Relaxed structures: bilayer W2FeCl10

The layers stand free in vacuum.

One layer alone (10 Cl, 1 Fe and 2 W atoms), relaxed in r2SCAN+rVV10:
13
Lattice="6.0907 -0.0014 0 -3.0472 8.3255 0 0 0 25.92" pbc="T T F"
Cl 3.475 2.484 14.238
Cl 3.645 5.648 14.5
Cl 0.381 0.901 14.557
Cl 0.347 4.061 14.612
Cl 0.462 7.678 14.57
W 4.55 1.177 15.882
W 4.549 3.8 15.883
Fe -1.541 7.368 15.886
Cl 2.625 0.899 17.204
Cl 2.661 4.059 17.156
Cl 2.542 7.677 17.194
Cl -0.637 5.648 17.269
Cl -0.466 2.484 17.527
